Relaxed surfaces of Be2Mn2Al3Rh5Se16 (P2)

Miller indices refer to the conventional cell with roughly a = 7.4 Å, b = 7.3 Å, c = 10.4 Å, beta = 90.2°. A slab's termination, or an adsorbate's site, needn't be the most stable one. Unless it was free, the lattice is the bulk crystal's, which may come from another functional.

A (001) slab (6 Al, 4 Be, 4 Mn, 10 Rh and 32 Se atoms), relaxed in r2SCAN with the first 26 atoms held:
56
Lattice="7.3807 0 0 0 14.6489 0 0 0 24.7194" pbc="T T F"
Se 1.862 5.743 10.816
Se 1.862 13.068 10.816
Se 1.867 1.707 10.851
Se 1.867 9.032 10.851
Rh 0.018 0.059 11.018
Rh 3.708 0.054 11.018
Rh 0.018 7.383 11.018
Rh 3.708 7.379 11.018
Se 5.549 1.707 11.186
Se 5.554 5.743 11.221
Se 5.549 9.032 11.186
Se 5.554 13.068 11.221
Mn 1.87 3.735 12.299
Mn 1.87 11.06 12.299
Se 3.768 0.039 13.541
Se 3.768 7.364 13.541
Se 7.343 0.045 13.554
Se 7.343 7.369 13.554
Al 5.552 1.833 13.714
Se 7.206 3.756 13.728
Rh 5.544 5.588 13.686
Al 5.552 9.157 13.714
Se 7.206 11.081 13.728
Rh 5.544 12.912 13.686
Se 3.9 3.745 13.752
Se 3.9 11.07 13.752
Se 0.174 3.755 8.033
Se 3.563 3.758 8.036
Se 0.211 11.03 8.087
Se 3.499 11.028 8.081
Se 0.147 0.027 8.423
Se 3.566 0.025 8.422
Al 1.87 2.122 8.503
Rh 1.865 5.559 8.454
Se 0.134 7.324 8.484
Se 3.591 7.321 8.509
Al 1.853 9.183 8.478
Rh 1.855 12.796 8.47
Be 5.549 0.053 9.411
Mn 5.559 3.764 9.54
Mn 5.544 10.985 9.534
Be 1.884 0.009 14.963
Be 1.607 7.306 15.147
Be 4.807 7.245 15.544
Al 0.266 11.224 16.04
Al 0.146 3.566 16.061
Rh 3.618 3.699 16.09
Rh 3.634 10.948 16.091
Se 5.361 9.166 16.244
Se 5.527 12.569 16.217
Se 1.905 1.889 16.267
Se 5.497 2.082 16.254
Se 5.398 5.379 16.301
Se 1.763 5.408 16.434
Se 1.747 9.297 16.376
Se 2.004 12.852 16.371

A (001) slab (6 Al, 4 Be, 4 Mn, 10 Rh and 32 Se atoms), relaxed in r2SCAN with the first 16 atoms held:
56
Lattice="7.3807 0 0 0 14.6489 0 0 0 24.7194" pbc="T T F"
Be 1.897 0 11.018
Be 1.897 7.325 11.018
Se 1.87 1.926 12.321
Se 5.506 5.441 12.346
Se 1.87 9.251 12.321
Se 5.506 12.765 12.346
Se 5.51 1.926 12.399
Al 0 3.701 12.36
Rh 3.69 3.701 12.36
Se 1.875 5.441 12.374
Se 5.51 9.251 12.399
Al 0 11.026 12.36
Rh 3.69 11.025 12.36
Se 1.875 12.765 12.374
Be 5.484 0 13.701
Be 5.484 7.325 13.701
Se 5.595 8.381 7.254
Se 5.261 12.388 7.332
Rh 3.911 14.272 7.306
Se 5.403 1.481 7.369
Se 5.589 6.079 7.398
Rh 6.807 14.105 7.495
Mn 1.69 12.839 8.616
Mn 1.819 5.321 9.467
Se 3.587 7.295 9.682
Se 3.703 14.548 9.705
Se 7.376 0.013 9.801
Al 5.485 1.858 9.833
Se 3.86 3.812 9.847
Se 7.199 3.782 9.796
Rh 5.538 5.659 9.814
Se 0.085 7.322 9.807
Al 5.547 9.058 9.756
Se 7.293 11.036 9.799
Rh 5.565 12.788 9.773
Se 3.856 11.004 9.895
Se 3.525 3.681 14.824
Se 0.088 3.71 14.919
Rh 1.814 5.463 14.946
Se 0.005 7.336 14.918
Al 1.893 9.184 14.886
Se 0.18 11.107 14.923
Se 3.52 11.136 14.873
Rh 1.842 12.984 14.905
Se 7.295 14.647 14.912
Al 1.833 1.733 14.964
Se 3.677 7.224 15.015
Se 3.793 14.62 15.038
Mn 5.561 12.646 15.253
Mn 5.685 5.515 16.101
Rh 0.569 6.778 17.224
Se 1.973 8.806 17.35
Se 1.789 13.404 17.32
Se 2.117 5.063 17.388
Rh 3.464 6.948 17.414
Se 1.785 1.057 17.465

A (001) slab (3 Al, 2 Be, 2 Mn, 5 Rh and 16 Se atoms), relaxed in r2SCAN with the first 14 atoms held:
28
Lattice="7.3245 0 0 0 7.3807 0 0 0 23.6407" pbc="T T F"
Se 7.285 3.768 9.895
Se 7.28 7.343 9.908
Rh 1.737 5.544 10.04
Se 3.579 3.9 10.106
Al 5.492 5.552 10.068
Se 3.568 7.206 10.082
Be 0 1.897 11.221
Se 5.398 1.87 12.523
Se 1.884 5.506 12.548
Al 3.623 0 12.562
Se 1.884 1.875 12.576
Rh 3.624 3.69 12.562
Se 5.398 5.51 12.601
Be 0 5.484 13.903
Se 1.579 1.856 7.078
Se 5.681 1.86 7.256
Rh 7.293 0.01 7.543
Rh 7.297 3.707 7.532
Se 1.625 5.548 7.572
Se 5.648 5.544 7.569
Mn 3.558 1.859 8.523
Al 5.805 1.844 14.863
Rh 1.835 1.837 15.029
Se 3.625 0.162 15.124
Se 3.745 3.383 15.155
Mn 2.293 5.395 15.174
Se 0.069 0.04 15.309
Se 0.123 3.708 15.375

A (110) slab (6 Al, 4 Be, 4 Mn, 10 Rh and 32 Se atoms), relaxed in r2SCAN with the first 26 atoms held:
56
Lattice="10.3795 0 0 0.0251 10.3982 0 0 0 24.6454" pbc="T T F"
Se 2.469 5.284 10.835
Se 5.398 2.423 10.86
Se 7.726 0.002 10.972
Rh 7.864 2.533 10.97
Rh 0.013 5.172 11.009
Se 10.359 7.714 10.986
Al 2.513 7.803 11.03
Se 2.679 10.334 11.038
Rh 5.215 10.357 10.995
Se 10.372 2.658 11.053
Se 7.935 4.997 11.12
Se 5.041 7.883 11.127
Mn 3.915 3.846 12.276
Be 9.057 9.055 12.369
Se 7.9 2.643 13.44
Se 5.006 10.203 13.458
Al 10.379 2.552 13.608
Se 0.045 5.13 13.551
Al 7.891 5.172 13.64
Rh 5.202 7.741 13.597
Se 2.68 7.8 13.56
Rh 2.541 10.312 13.569
Se 2.479 2.384 13.698
Se 5.363 5.269 13.721
Se 7.725 7.702 13.656
Se 0.033 10.394 13.694
Se 8.072 7.967 7.857
Se 0.043 0.067 8.291
Se 7.702 2.483 8.349
Se 4.973 5.006 8.314
Se 2.732 2.597 8.394
Se 0.047 5.217 8.448
Se 2.428 7.572 8.406
Se 5.382 0.075 8.457
Rh 5.202 2.555 8.533
Rh 2.534 5.08 8.515
Al 0.029 8.032 8.586
Al 7.939 10.316 8.574
Be 9.151 3.758 9.359
Mn 6.554 6.587 9.439
Be 1.408 1.288 9.611
Be 1.228 6.435 14.869
Mn 6.388 1.251 15.085
Rh 7.886 7.717 16.031
Rh 0.062 10.288 16.049
Al 2.56 2.662 16.075
Rh 5.147 5.175 16.079
Se 7.632 5.224 16.12
Se 5.407 7.63 16.118
Se 2.541 10.352 16.133
Se 0.115 2.371 16.226
Se 10.384 7.781 16.197
Se 2.593 5.286 16.329
Mn 2.882 7.869 16.293
Se 8.016 10.156 16.321
Se 4.932 2.753 16.574

A (010) slab (6 Al, 4 Be, 4 Mn, 10 Rh and 32 Se atoms), relaxed in r2SCAN with the first 28 atoms held:
56
Lattice="7.3807 0 0 -0.0352 10.3794 0 0 0 27.3403" pbc="T T F"
Se 0.174 2.48 10.797
Se 3.48 2.456 10.808
Mn 5.511 3.909 10.818
Mn 1.834 6.471 10.818
Se 3.865 7.923 10.808
Se 7.171 7.9 10.797
Al 0 0 10.852
Rh 3.69 0 10.853
Se 5.51 0.039 12.627
Se 1.835 10.34 12.627
Al 1.829 2.494 12.72
Al 5.516 7.885 12.72
Se 1.831 5.022 12.846
Se 5.514 5.357 12.846
Se 0.038 2.654 14.509
Se 3.613 2.667 14.514
Rh -0.018 5.19 14.494
Rh 3.673 5.19 14.499
Se 3.733 7.712 14.514
Se 7.308 7.726 14.509
Be 5.484 1.341 14.553
Be 1.861 9.038 14.553
Se 1.827 4.987 16.134
Se 5.518 5.392 16.134
Rh 1.837 2.522 16.29
Rh 5.509 7.858 16.29
Se 1.875 0.014 16.437
Se 5.471 10.366 16.437
Se 3.668 2.712 7.183
Se 7.37 2.705 7.177
Se -0.025 7.674 7.177
Se 3.677 7.667 7.183
Rh -0.018 5.19 7.343
Rh 3.673 5.19 7.344
Be 5.514 1.852 7.888
Be 1.832 8.528 7.888
Se 1.827 4.94 8.76
Se 5.519 5.439 8.76
Rh 1.837 2.542 8.921
Rh 5.509 7.837 8.921
Se 5.507 0.007 9.146
Se 1.838 10.372 9.146
Se 3.664 2.484 18.03
Se 7.365 2.551 18.028
Se -0.02 7.828 18.028
Se 3.681 7.896 18.03
Rh 3.69 0 18.156
Al 0 0 18.263
Mn 5.512 4.268 18.436
Mn 1.833 6.112 18.436
Al 1.829 2.639 19.56
Al 5.517 7.74 19.561
Se 1.884 0.217 19.946
Se 5.462 10.162 19.946
Se 1.852 4.801 20.536
Se 5.493 5.58 20.538

A (100) slab (6 Al, 4 Be, 4 Mn, 10 Rh and 32 Se atoms, net moment 2 μB), relaxed in r2SCAN with the first 28 atoms held:
56
Lattice="7.3245 0 0 0 10.3795 0 0 0 27.4467" pbc="T T F"
Se 1.884 0.007 10.838
Be 0 9.032 10.821
Se 5.398 10.334 10.843
Rh 1.737 2.516 10.868
Al 5.492 2.488 10.876
Se 1.581 4.981 10.869
Se 5.617 5.016 10.865
Mn 3.589 6.464 10.857
Se 3.568 2.479 12.53
Al 3.623 0 12.713
Se 7.28 2.654 12.666
Rh 7.266 5.19 12.713
Se 7.28 7.726 12.76
Se 3.568 7.9 12.896
Se 5.398 0.045 14.583
Be 0 1.348 14.605
Mn 3.589 3.915 14.569
Se 1.581 5.398 14.557
Se 5.617 5.363 14.562
Rh 1.737 7.864 14.558
Al 5.492 7.891 14.551
Se 1.884 10.372 14.588
Se 3.579 7.935 16.202
Se 7.285 7.725 16.335
Rh 3.624 0.013 16.404
Rh 7.27 5.202 16.404
Se 7.285 2.68 16.472
Se 3.579 2.469 16.605
Se 5.876 5.64 6.82
Se 5.416 10.277 7.13
Se 1.845 10.299 7.212
Se 1.856 5.402 7.315
Rh 1.77 7.837 7.32
Al 5.629 7.909 7.598
Be 7.302 0.739 7.862
Mn 4.059 4.807 8.296
Se 3.603 7.922 8.872
Rh 0.002 5.198 8.961
Rh 3.633 10.355 8.999
Se 7.274 2.609 9.102
Se 0.114 7.644 9.097
Se 3.588 2.458 9.189
Se 1.682 0.083 18.002
Rh 1.718 2.558 18.226
Se 1.679 5.001 18.162
Be 0.039 8.945 18.184
Se 5.468 10.284 18.247
Se 5.543 5.172 18.262
Al 5.414 2.591 18.387
Mn 3.57 6.68 18.407
Al 3.45 10.296 19.561
Rh 0.093 5.358 19.88
Se 7.262 2.887 19.996
Se 3.485 2.275 20.059
Se 0.412 7.776 20.087
Se 2.896 8.069 20.479
